Relaxed crystal structures

BiGaO3 (Pc), relaxed in r2SCAN+rVV10:
{"group": "Pc", "cell": {"a": 4.688, "b": 5.227, "c": 5.241, "beta": 92.24}, "sites": [["Bi", "2a", 0, 0.2604, 0.05], ["Ga", "2a", 0.5576, 0.7522, 0.0085], ["O", "2a", 0.1684, 0.7244, 0.9839], ["O", "2a", 0.6852, 0.0154, 0.2455], ["O", "2a", 0.7014, 0.5087, 0.2634]]}

Bi2ZnO4 (Cc), relaxed in r2SCAN+rVV10:
{"group": "Cc", "cell": {"a": 14.457, "b": 5.403, "c": 5.376, "beta": 91.69}, "sites": [["Bi", "4a", 0, 0.256, 0.05], ["Bi", "4a", 0.2172, 0.7294, 0.0904], ["Zn", "4a", 0.3708, 0.2552, 1.0484], ["O", "4a", 0.0786, 0.7297, 1.0826], ["O", "4a", 0.2318, 0.3382, 0.9936], ["O", "4a", 0.4113, 0.0011, 0.3021], ["O", "4a", 0.4182, 0.5008, 0.2985]]}

LiBiO2 (P4mm), relaxed in r2SCAN+rVV10:
{"group": "P4mm", "cell": {"a": 3.918, "c": 3.652}, "sites": [["Li", "1a", 0, 0, 0], ["Bi", "1b", 0.5, 0.5, 0.3662], ["O", "2c", 0.5, 0, 0.083]]}

BiGaO3 (Cmc21), relaxed in r2SCAN+rVV10:
{"group": "Cmc2_1", "cell": {"a": 5.213, "b": 5.228, "c": 9.407}, "sites": [["Bi", "4a", 0, 0.0406, 0], ["Ga", "4a", 0, 0.4849, 0.2796], ["O", "4a", 0, 0.4742, 0.0856], ["O", "8b", 0.2481, 0.2616, 0.8493]]}

BiGaO3 (Pm), relaxed in r2SCAN+rVV10:
{"group": "Pm", "cell": {"a": 3.745, "b": 3.651, "c": 4.7, "beta": 92.56}, "sites": [["Bi", "1a", 0, 0, 0], ["Ga", "1b", 0.4446, 0.5, 0.5595], ["O", "1a", 0.4388, 0, 0.7021], ["O", "1b", 0.404, 0.5, 0.1708], ["O", "1b", 0.9443, 0.5, 0.6929]]}
